Relaxed structures from a DFT study of Cl on C's site in SiC (P63mc)

They can include metastable forms and reference structures, such as a clean host or a free molecule. Learned potentials proposed many of the starting structures, and made any amorphous part.

A periodic cell (C199ClSi200, charge +3), relaxed in r2SCAN:
400
Lattice="15.3893 0 0 -7.6947 13.3275 0 0 0 20.1545" pbc="T T T"
C 3.062 0.004 1.873
C 6.155 0 1.938
C 9.248 0.004 1.873
C 12.314 0.001 1.887
C 15.386 0.001 1.887
C -1.54 2.667 1.887
C 1.536 2.667 1.885
C 4.605 2.677 1.873
C 7.705 2.677 1.873
C 10.775 2.667 1.885
C -3.078 5.331 1.887
C -0.001 5.331 1.887
C 3.075 5.333 1.887
C 6.155 5.333 1.888
C 9.235 5.333 1.887
C -1.539 7.994 1.885
C 1.539 7.994 1.887
C 4.617 7.997 1.889
C 7.694 7.997 1.889
C 10.772 7.994 1.887
C -3.083 10.648 1.873
C 0.004 10.648 1.873
C 3.079 10.662 1.888
C 6.155 10.662 1.889
C 9.231 10.662 1.888
Si -0.004 1.778 2.512
Si 3.068 1.782 2.5
Si 6.155 1.837 2.455
Si 9.242 1.782 2.5
Si 12.314 1.778 2.512
Si -1.54 4.443 2.515
Si 1.536 4.445 2.512
Si 10.774 4.445 2.512
Si 4.613 4.456 2.509
Si 7.698 4.456 2.509
Si -3.079 7.105 2.512
Si 0 7.105 2.512
Si 3.079 7.109 2.512
Si 6.155 7.112 2.515
Si 9.231 7.109 2.512
Si -4.627 9.764 2.509
Si -1.539 9.764 2.5
Si 1.548 9.764 2.509
Si 4.619 9.772 2.515
Si 7.691 9.772 2.515
Si -6.169 12.436 2.509
Si -3.13 12.41 2.455
Si 0.051 12.41 2.455
Si 3.09 12.436 2.509
Si 6.155 12.437 2.512
C -0.002 1.777 4.413
C 3.074 1.779 4.407
C 6.155 1.813 4.376
C 9.237 1.779 4.407
C 12.312 1.777 4.413
C -1.54 4.443 4.414
C 1.538 4.444 4.413
C 4.616 4.444 4.413
C 7.695 4.444 4.413
C 10.772 4.444 4.413
C -3.079 7.108 4.413
C 0 7.108 4.413
C 3.079 7.109 4.412
C 6.155 7.107 4.415
C 9.231 7.109 4.411
C -4.618 9.773 4.413
C -1.54 9.77 4.407
C 1.539 9.773 4.413
C 4.615 9.774 4.415
C 7.695 9.774 4.415
C -6.157 12.44 4.413
C -3.11 12.421 4.376
C 0.031 12.421 4.376
C 3.078 12.44 4.413
C 6.155 12.437 4.412
Si 6.155 0 4.457
Si 3.057 0.014 5.014
Si 9.254 0.014 5.014
Si 12.318 0.001 5.03
Si 15.381 0.001 5.03
Si -1.54 2.668 5.035
Si 1.527 2.673 5.031
Si 4.594 2.677 5.014
Si 7.716 2.677 5.014
Si 10.783 2.672 5.031
Si -3.077 5.33 5.035
Si -0.003 5.33 5.035
Si 3.073 5.337 5.03
Si 6.155 5.335 5.035
Si 9.238 5.337 5.03
Si -1.54 7.984 5.031
Si 1.541 7.99 5.03
Si 4.617 7.998 5.036
Si 7.693 7.998 5.036
Si 10.769 7.99 5.03
Si -3.077 10.638 5.014
Si -0.002 10.638 5.014
Si 3.081 10.661 5.035
Si 6.155 10.661 5.036
Si 9.23 10.661 5.035
Cl 6.155 0 6.861
C -1.54 2.665 6.927
C 1.534 2.668 6.927
C 4.607 2.689 6.921
C 7.703 2.689 6.921
C 10.776 2.668 6.927
C -3.079 5.332 6.927
C 0 5.332 6.927
C 3.076 5.344 6.923
C 6.155 5.329 6.929
C 9.234 5.344 6.922
C -1.54 7.992 6.927
C 1.549 7.99 6.923
C 4.618 7.998 6.927
C 7.692 7.998 6.927
C 10.761 7.99 6.923
C -3.094 10.643 6.921
C 0.015 10.643 6.921
C -6.154 10.664 6.929
C 3.075 10.664 6.929
C 6.155 10.66 6.927
C -4.642 13.324 6.921
C 1.563 13.324 6.921
C 4.628 13.322 6.923
C 7.682 13.322 6.923
Si 1.484 0.897 7.565
Si 10.827 0.896 7.565
Si 13.85 0.892 7.562
Si -0.01 3.56 7.562
Si 3.043 3.598 7.565
Si 6.155 3.575 7.583
Si 9.267 3.598 7.565
Si 12.32 3.56 7.562
Si -1.54 6.21 7.562
Si 1.536 6.219 7.562
Si 4.617 6.228 7.563
Si 7.693 6.228 7.563
Si 10.774 6.219 7.562
Si -3.099 8.834 7.565
Si 0.02 8.834 7.565
Si 3.084 8.882 7.563
Si 6.155 8.885 7.562
Si 9.226 8.882 7.563
Si -4.636 11.54 7.583
Si 1.557 11.54 7.583
Si 4.622 11.546 7.563
Si 7.688 11.546 7.563
Si 4.309 1.066 7.681
Si 8.001 1.066 7.681
Si -1.54 11.196 7.681
C 1.533 0.889 9.456
C 4.599 0.899 9.472
C 7.712 0.899 9.472
C 10.777 0.889 9.456
C 13.85 0.889 9.454
C -0.002 3.555 9.454
C 3.075 3.559 9.456
C 6.155 3.556 9.466
C 9.235 3.559 9.456
C 12.312 3.555 9.454
C -1.54 6.219 9.454
C 1.538 6.22 9.455
C 4.616 6.221 9.456
C 7.694 6.221 9.456
C 10.772 6.22 9.454
C -3.081 8.881 9.456
C 0.002 8.881 9.456
C 3.078 8.885 9.456
C 6.155 8.885 9.455
C 9.232 8.885 9.456
C -1.54 11.531 9.472
C -4.618 11.55 9.466
C 1.539 11.55 9.466
C 4.617 11.551 9.456
C 7.693 11.551 9.456
Si 6.155 0 10.079
Si -1.539 2.666 10.085
Si 1.53 2.671 10.089
Si 4.612 2.699 10.112
Si 7.698 2.699 10.112
Si 10.78 2.671 10.089
Si -3.078 5.331 10.085
Si -0.001 5.331 10.085
Si 3.076 5.341 10.088
Si 6.155 5.346 10.09
Si 9.234 5.341 10.088
Si -1.54 7.988 10.089
Si 1.546 7.991 10.088
Si 4.619 7.998 10.085
Si 7.691 7.998 10.085
Si 10.764 7.991 10.088
Si -3.105 10.642 10.112
Si 0.026 10.642 10.112
Si 3.09 10.655 10.09
Si 6.155 10.659 10.085
Si 9.221 10.655 10.09
Si -4.648 13.315 10.112
Si 1.569 13.315 10.112
Si 4.625 13.324 10.088
Si 7.685 13.324 10.088
C -0.001 0 11.97
C 3.074 0.001 11.978
C 6.155 0 11.95
C 9.236 0 11.978
C 12.312 0 11.97
C -1.54 2.666 11.968
C 1.538 2.666 11.969
C 4.615 2.668 11.978
C 7.696 2.668 11.978
C 10.773 2.666 11.969
C -3.078 5.331 11.968
C -0.001 5.331 11.968
C 3.077 5.332 11.97
C 6.155 5.333 11.971
C 9.233 5.332 11.97
C -4.618 7.996 11.97
C -1.539 7.996 11.969
C 1.539 7.996 11.97
C 4.616 7.997 11.969
C 7.694 7.997 11.969
C -3.08 10.66 11.978
C 0.001 10.66 11.978
C 3.078 10.662 11.971
C 6.155 10.662 11.969
C 9.232 10.662 11.971
Si -0.003 1.778 12.604
Si 3.071 1.781 12.61
Si 6.155 1.781 12.606
Si 9.239 1.781 12.61
Si 12.313 1.778 12.604
Si -1.539 4.443 12.602
Si 1.537 4.445 12.604
Si 10.773 4.445 12.604
Si 4.615 4.451 12.61
Si 7.695 4.451 12.61
Si -3.08 7.106 12.604
Si 0.001 7.106 12.604
Si 3.079 7.109 12.604
Si 6.155 7.112 12.605
Si 9.231 7.109 12.604
Si -4.624 9.769 12.61
Si -1.539 9.767 12.61
Si 1.545 9.769 12.61
Si 4.619 9.772 12.605
Si 7.691 9.772 12.604
Si -6.164 12.436 12.61
Si -3.082 12.438 12.606
Si 0.003 12.438 12.606
Si 3.085 12.436 12.61
Si 6.155 12.437 12.604
C -0.001 1.777 14.494
C 3.076 1.778 14.496
C 6.155 1.775 14.493
C 9.234 1.778 14.496
C 12.311 1.777 14.494
C -1.539 4.443 14.493
C 1.538 4.443 14.494
C 4.616 4.443 14.497
C 7.694 4.443 14.497
C 10.772 4.443 14.494
C -3.079 7.108 14.494
C 0 7.108 14.494
C 3.078 7.109 14.494
C 6.155 7.109 14.495
C 9.233 7.109 14.494
C -4.618 9.774 14.497
C -1.539 9.773 14.496
C 1.539 9.774 14.497
C 4.617 9.774 14.495
C 7.694 9.774 14.495
C -6.157 12.439 14.497
C -3.077 12.44 14.493
C -0.002 12.44 14.493
C 3.078 12.439 14.497
C 6.155 12.439 14.494
Si 3.076 0.001 15.119
Si 6.155 0 15.119
Si 9.234 0.001 15.119
Si 12.313 0.001 15.119
Si 15.387 0.001 15.119
Si -1.539 2.667 15.118
Si 1.536 2.667 15.118
Si 4.615 2.667 15.119
Si 7.695 2.667 15.119
Si 10.775 2.667 15.118
Si -3.078 5.331 15.118
Si -0.001 5.331 15.118
Si 3.076 5.333 15.119
Si 6.155 5.334 15.12
Si 9.234 5.333 15.119
Si -1.539 7.994 15.118
Si 1.539 7.995 15.119
Si 4.617 7.997 15.119
Si 7.694 7.997 15.119
Si 10.772 7.995 15.119
Si -3.078 10.661 15.119
Si 0 10.661 15.119
Si 3.08 10.661 15.12
Si 6.155 10.662 15.119
Si 9.231 10.661 15.12
C -0.001 0 17.005
C 3.078 0.001 17.006
C 6.155 0 17.006
C 9.233 0.001 17.006
C 12.312 0 17.005
C -1.539 2.666 17.005
C 1.537 2.666 17.004
C 4.616 2.665 17.006
C 7.694 2.665 17.006
C 10.773 2.666 17.004
C -3.078 5.331 17.005
C -0.001 5.331 17.005
C 3.077 5.332 17.005
C 6.155 5.333 17.006
C 9.233 5.332 17.005
C -4.618 7.996 17.005
C -1.539 7.996 17.004
C 1.539 7.996 17.005
C 4.616 7.997 17.006
C 7.694 7.997 17.006
C -3.078 10.663 17.006
C -0.001 10.663 17.006
C 3.078 10.662 17.006
C 6.155 10.662 17.006
C 9.232 10.662 17.006
Si 1.535 0.89 17.63
Si 4.617 0.889 17.631
Si 7.694 0.889 17.631
Si 10.775 0.89 17.63
Si 13.85 0.89 17.633
Si -0.002 3.555 17.633
Si 3.075 3.556 17.63
Si 6.155 3.557 17.63
Si 9.236 3.556 17.63
Si 12.312 3.555 17.633
Si -1.539 6.218 17.633
Si 1.538 6.219 17.633
Si 4.616 6.221 17.634
Si 7.695 6.221 17.634
Si 10.773 6.219 17.633
Si -3.079 8.882 17.63
Si 0 8.882 17.63
Si 3.078 8.884 17.634
Si 6.155 8.885 17.635
Si 9.232 8.884 17.634
Si -4.62 11.549 17.63
Si 1.541 11.549 17.63
Si -1.539 11.551 17.631
Si 4.617 11.551 17.634
Si 7.693 11.551 17.634
C 1.535 0.891 19.526
C 4.617 0.888 19.536
C 7.693 0.888 19.536
C 10.776 0.891 19.526
C 13.85 0.89 19.53
C -0.002 3.555 19.529
C 3.074 3.556 19.526
C 6.155 3.556 19.527
C 9.237 3.556 19.526
C 12.312 3.555 19.529
C -1.539 6.218 19.529
C 1.538 6.219 19.53
C 4.616 6.22 19.531
C 7.695 6.22 19.531
C 10.773 6.219 19.53
C -3.078 8.881 19.526
C -0.001 8.881 19.526
C 3.078 8.885 19.531
C 6.155 8.885 19.531
C 9.233 8.885 19.531
C -4.619 11.55 19.527
C 1.54 11.55 19.527
C -1.539 11.552 19.536
C 4.617 11.551 19.531
C 7.694 11.551 19.531
Si 3.067 0.001 20.133
Si 6.155 0 20.141
Si 9.243 0.001 20.133
Si 12.314 0 20.147
Si 15.386 0 20.147
Si -1.539 2.666 20.149
Si 1.535 2.668 20.145
Si 4.611 2.674 20.133
Si 7.699 2.674 20.133
Si 10.776 2.668 20.145
Si -3.078 5.331 20.149
Si -0.001 5.331 20.149
Si 3.076 5.334 20.147
Si 6.155 5.335 20.147
Si 9.234 5.334 20.147
Si -1.539 7.993 20.145
Si 1.54 7.995 20.147
Si 4.617 7.997 20.15
Si 7.693 7.997 20.15
Si 10.771 7.995 20.147
Si -3.083 10.654 20.133
Si 0.004 10.654 20.133
Si 3.081 10.66 20.147
Si 6.155 10.661 20.15
Si 9.23 10.66 20.147

A periodic cell (C199ClSi200, charge +2, net moment 1 μB), relaxed in r2SCAN:
400
Lattice="15.3893 0 0 -7.6947 13.3275 0 0 0 20.1545" pbc="T T T"
Si 6.156 0 -0.002
Si 9.233 0 -0.002
Si 7.694 2.666 -0.002
Si -4.618 7.997 -0.002
Si 4.617 7.997 -0.002
Si 7.694 7.997 -0.001
Si -6.156 10.661 -0.002
Si -3.078 10.662 -0.001
Si 0 10.663 -0.002
Si 3.078 10.662 -0.001
Si 6.156 10.661 -0.002
C 6.156 0 1.888
C 9.233 0 1.888
C 1.54 2.665 1.884
C 4.619 2.666 1.885
C 7.694 2.666 1.888
C 10.77 2.666 1.885
C 13.848 2.665 1.884
C 0 5.333 1.884
C 3.08 5.332 1.885
C 6.156 5.332 1.888
C 9.233 5.332 1.888
C 12.309 5.332 1.885
C -4.618 7.997 1.889
C -1.541 7.998 1.886
C 1.54 7.998 1.886
C 4.617 7.997 1.889
C 7.694 7.997 1.889
C -6.156 10.661 1.889
C -3.079 10.662 1.888
C 0 10.663 1.888
C 3.078 10.662 1.888
C 6.156 10.661 1.889
C -4.617 13.325 1.886
C 4.616 13.325 1.886
C 7.694 13.325 1.885
Si 0 1.773 2.499
Si 3.084 1.773 2.502
Si 6.157 1.776 2.513
Si 9.231 1.776 2.513
Si 12.305 1.773 2.502
Si -1.543 4.445 2.499
Si 1.542 4.445 2.499
Si 4.619 4.443 2.512
Si 7.694 4.443 2.515
Si 10.77 4.443 2.512
Si -3.08 7.11 2.513
Si 0 7.115 2.503
Si 3.079 7.11 2.513
Si 6.156 7.109 2.517
Si 9.233 7.109 2.517
Si -4.617 9.773 2.516
Si -1.539 9.775 2.514
Si 1.539 9.775 2.514
Si 4.617 9.773 2.516
Si 7.694 9.773 2.517
Si -6.155 12.437 2.513
Si -3.076 12.438 2.514
Si 0 12.439 2.515
Si 3.076 12.438 2.514
Si 6.155 12.437 2.513
C 0 1.774 4.402
C 3.089 1.77 4.402
C 6.157 1.776 4.412
C 9.231 1.776 4.412
C 12.299 1.77 4.402
C -1.542 4.444 4.402
C 1.541 4.444 4.402
C 4.618 4.442 4.412
C 7.694 4.442 4.414
C 10.771 4.442 4.412
C -3.078 7.108 4.413
C 0 7.121 4.402
C 3.078 7.108 4.413
C 6.155 7.108 4.415
C 9.233 7.108 4.415
C -4.617 9.774 4.415
C -1.539 9.776 4.412
C 1.539 9.776 4.412
C 4.616 9.774 4.415
C 7.694 9.773 4.415
C -6.156 12.439 4.414
C -3.076 12.438 4.412
C 0 12.44 4.412
C 3.076 12.438 4.412
C 6.155 12.439 4.414
Si 6.157 -0.001 5.032
Si 9.231 -0.001 5.032
Si 1.558 2.655 4.975
Si 4.625 2.666 5.027
Si 7.694 2.666 5.031
Si 10.764 2.666 5.027
Si 13.831 2.655 4.975
Si 3.085 5.334 5.025
Si 6.158 5.333 5.033
Si 9.231 5.333 5.033
Si 12.304 5.334 5.025
Si 0 5.353 4.978
Si -1.543 8.003 5.029
Si 1.542 8.003 5.029
Si 4.618 7.997 5.035
Si 7.694 7.996 5.035
Si 10.77 7.997 5.035
Si -3.078 10.661 5.033
Si 0 10.665 5.031
Si 3.077 10.661 5.033
Si 6.156 10.658 5.034
Si 9.233 10.658 5.034
Si -4.613 13.32 5.027
Si 4.612 13.32 5.027
Si 7.694 13.321 5.026
C 0 0 6.931
C 3.081 -0.001 6.924
C 6.157 0 6.925
C 9.232 0 6.925
C 12.308 -0.001 6.924
C 1.554 2.655 6.898
C 4.618 2.663 6.923
C 7.694 2.664 6.924
C 10.771 2.663 6.923
C 13.834 2.655 6.898
C 0 5.348 6.9
C 3.08 5.329 6.925
C 6.156 5.331 6.926
C 9.233 5.331 6.926
C 12.309 5.329 6.925
C -4.616 7.997 6.927
C -1.538 7.998 6.922
C 1.537 7.998 6.922
C 4.615 7.997 6.927
C 7.694 7.996 6.927
C -6.156 10.661 6.927
C -3.076 10.662 6.924
C 0 10.665 6.921
C 3.076 10.663 6.924
C 6.155 10.661 6.927
Si 0 3.554 7.185
Si 1.545 0.87 7.539
Si 13.844 0.87 7.539
Si 3.096 3.558 7.538
Si 12.293 3.558 7.538
Si -1.555 6.231 7.544
Si 1.554 6.231 7.544
Si 4.623 0.884 7.552
Si 7.694 0.888 7.555
Si 10.765 0.884 7.552
Si 6.161 3.556 7.552
Si 9.228 3.556 7.552
Si 4.623 6.223 7.557
Si 7.694 6.221 7.556
Si 10.765 6.223 7.557
Si -3.08 8.889 7.558
Si 0 8.895 7.552
Si 3.079 8.889 7.558
Si 6.156 8.883 7.557
Si 9.232 8.883 7.557
Si -4.614 11.543 7.552
Si 4.614 11.543 7.552
Si 7.694 11.54 7.556
Si -1.538 11.55 7.555
Si 1.537 11.551 7.555
C 1.551 0.859 9.449
C 13.837 0.859 9.449
C 3.103 3.553 9.449
C 6.166 3.558 9.45
C 9.223 3.558 9.45
C 12.286 3.553 9.449
C -1.582 6.243 9.435
C 1.581 6.243 9.435
C 0 8.906 9.444
C 4.623 0.885 9.453
C 7.694 0.89 9.453
C 10.766 0.885 9.453
Cl 0 3.561 9.452
C 4.618 6.218 9.454
C 7.694 6.22 9.453
C 10.77 6.218 9.454
C -3.085 8.897 9.454
C 3.084 8.897 9.454
C 6.157 8.883 9.453
C 9.232 8.883 9.453
C -4.615 11.538 9.45
C 4.615 11.539 9.45
C 7.694 11.549 9.453
C -1.54 11.553 9.453
C 1.54 11.553 9.453
Si 4.666 2.655 10.085
Si 7.694 2.663 10.08
Si 10.722 2.655 10.085
Si 3.091 5.343 10.091
Si 6.16 5.336 10.081
Si 9.228 5.336 10.081
Si 12.298 5.343 10.091
Si -4.618 8.001 10.08
Si -1.541 8.036 10.093
Si 1.54 8.036 10.093
Si 4.617 8.001 10.08
Si 7.694 7.996 10.079
Si -3.075 10.662 10.081
Si 0 10.673 10.08
Si 3.074 10.662 10.081
Si 6.154 10.653 10.08
Si 9.234 10.653 10.081
Si -4.582 13.286 10.085
Si -1.53 13.322 10.081
Si 1.53 13.322 10.081
Si 4.581 13.286 10.085
Si 7.694 13.304 10.094
Si 1.844 2.485 10.204
Si 13.545 2.485 10.204
Si 0 5.92 10.294
C 6.157 0 11.969
C 9.232 0 11.969
C 1.551 2.656 11.99
C 4.624 2.664 11.971
C 7.694 2.666 11.967
C 10.765 2.664 11.971
C 13.837 2.656 11.99
C -3.079 5.333 11.969
C 0 5.324 12.022
C 3.079 5.333 11.969
C 6.156 5.331 11.967
C 9.232 5.331 11.967
C -1.555 8.012 11.982
C 1.554 8.012 11.982
C 4.619 7.997 11.967
C 7.694 7.996 11.966
C 10.769 7.997 11.967
C -6.156 10.66 11.967
C -3.079 10.665 11.968
C 0 10.664 11.969
C 3.079 10.665 11.968
C 6.155 10.66 11.967
C -4.612 13.322 11.97
C 4.611 13.322 11.97
C 7.694 13.322 11.969
Si 0 1.755 12.613
Si 3.114 1.756 12.635
Si 6.165 1.773 12.607
Si 9.224 1.773 12.607
Si 12.275 1.756 12.635
Si 4.624 4.445 12.606
Si 7.694 4.443 12.602
Si 10.764 4.445 12.606
Si -1.552 4.452 12.615
Si 1.552 4.452 12.615
Si -3.085 7.12 12.609
Si 0 7.147 12.613
Si 3.084 7.12 12.609
Si 6.157 7.11 12.601
Si 9.231 7.11 12.601
Si -4.615 9.772 12.602
Si -1.543 9.784 12.61
Si 1.543 9.784 12.61
Si 4.615 9.772 12.602
Si 7.694 9.77 12.601
Si -6.151 12.428 12.606
Si -3.07 12.433 12.607
Si 0 12.438 12.604
Si 3.069 12.433 12.607
Si 6.15 12.428 12.606
C 0 1.778 14.492
C 3.082 1.775 14.507
C 6.157 1.777 14.497
C 9.232 1.777 14.497
C 12.307 1.775 14.507
C -1.542 4.442 14.496
C 1.541 4.442 14.496
C 4.617 4.442 14.495
C 7.694 4.443 14.494
C 10.771 4.442 14.495
C -3.079 7.108 14.498
C 0 7.119 14.505
C 3.078 7.108 14.498
C 6.156 7.108 14.493
C 9.233 7.108 14.493
C -4.616 9.774 14.494
C -1.539 9.778 14.5
C 1.539 9.778 14.5
C 4.616 9.774 14.494
C 7.694 9.774 14.493
C -6.155 12.439 14.495
C -3.077 12.439 14.497
C 0 12.441 14.496
C 3.077 12.439 14.497
C 6.155 12.439 14.495
Si 6.157 0 15.123
Si 9.232 0 15.123
Si -1.541 2.667 15.125
Si 1.54 2.667 15.125
Si 4.624 2.668 15.127
Si 7.694 2.667 15.122
Si 10.765 2.668 15.127
Si 0 5.338 15.12
Si 3.082 5.334 15.124
Si 6.158 5.333 15.12
Si 9.231 5.333 15.12
Si 12.307 5.334 15.124
Si -1.541 8.002 15.125
Si 1.54 8.002 15.125
Si 4.618 7.997 15.121
Si 7.694 7.996 15.119
Si 10.771 7.997 15.121
Si -3.078 10.662 15.123
Si 0 10.665 15.125
Si 3.078 10.662 15.123
Si 6.155 10.659 15.12
Si 9.233 10.659 15.12
Si -4.615 13.321 15.127
Si 4.614 13.321 15.127
Si 7.694 13.323 15.122
C 0 0 17.005
C 3.078 -0.001 17.009
C 6.156 0 17.008
C 9.233 0 17.008
C 12.311 -0.001 17.009
C -1.539 2.665 17.006
C 1.539 2.665 17.006
C 4.618 2.666 17.009
C 7.694 2.666 17.007
C 10.771 2.666 17.009
C -3.079 5.331 17.007
C 0 5.332 17.005
C 3.078 5.331 17.007
C 6.156 5.332 17.006
C 9.233 5.332 17.006
C -4.618 7.997 17.007
C -1.541 7.999 17.01
C 1.54 7.999 17.01
C 4.617 7.997 17.007
C 7.694 7.997 17.006
C -6.156 10.662 17.006
C -3.079 10.663 17.008
C 0 10.663 17.009
C 3.078 10.663 17.008
C 6.156 10.662 17.006
Si 1.539 0.887 17.637
Si 4.618 0.888 17.638
Si 7.694 0.889 17.638
Si 10.771 0.888 17.638
Si 13.85 0.887 17.637
Si 0 3.556 17.636
Si 3.079 3.555 17.637
Si 6.157 3.556 17.638
Si 9.232 3.556 17.638
Si 12.31 3.555 17.637
Si -1.54 6.222 17.636
Si 1.54 6.222 17.636
Si 4.618 6.221 17.637
Si 7.694 6.221 17.637
Si 10.771 6.221 17.637
Si -3.08 8.886 17.639
Si 0 8.887 17.638
Si 3.079 8.886 17.639
Si 6.156 8.885 17.637
Si 9.233 8.885 17.637
Si -4.617 11.549 17.639
Si 4.617 11.549 17.639
Si 7.694 11.549 17.636
Si -1.539 11.551 17.639
Si 1.539 11.551 17.639
C 1.539 0.888 19.53
C 4.617 0.889 19.531
C 7.694 0.889 19.532
C 10.772 0.889 19.531
C 13.85 0.888 19.53
C 0 3.554 19.529
C 3.078 3.554 19.53
C 6.156 3.555 19.531
C 9.233 3.555 19.531
C 12.311 3.554 19.53
C -1.54 6.22 19.53
C 1.539 6.22 19.53
C 4.618 6.22 19.531
C 7.694 6.22 19.531
C 10.771 6.22 19.531
C -3.08 8.886 19.532
C 0 8.886 19.532
C 3.079 8.886 19.532
C 6.156 8.885 19.532
C 9.233 8.885 19.532
C -4.618 11.55 19.532
C 4.617 11.55 19.532
C 7.694 11.55 19.53
C -1.54 11.551 19.533
C 1.539 11.551 19.533
Si -1.54 2.665 20.146
Si 1.54 2.665 20.146
Si 4.618 2.666 20.15
Si 10.77 2.666 20.15
Si -3.08 5.333 20.149
Si 0 5.333 20.146
Si 3.079 5.333 20.149
Si -1.54 7.998 20.15
Si 1.54 7.998 20.15
Si -7.695 13.325 20.149
Si -4.616 13.326 20.15
Si 4.616 13.326 20.15
Si 6.156 5.332 20.152
Si 9.232 5.332 20.152
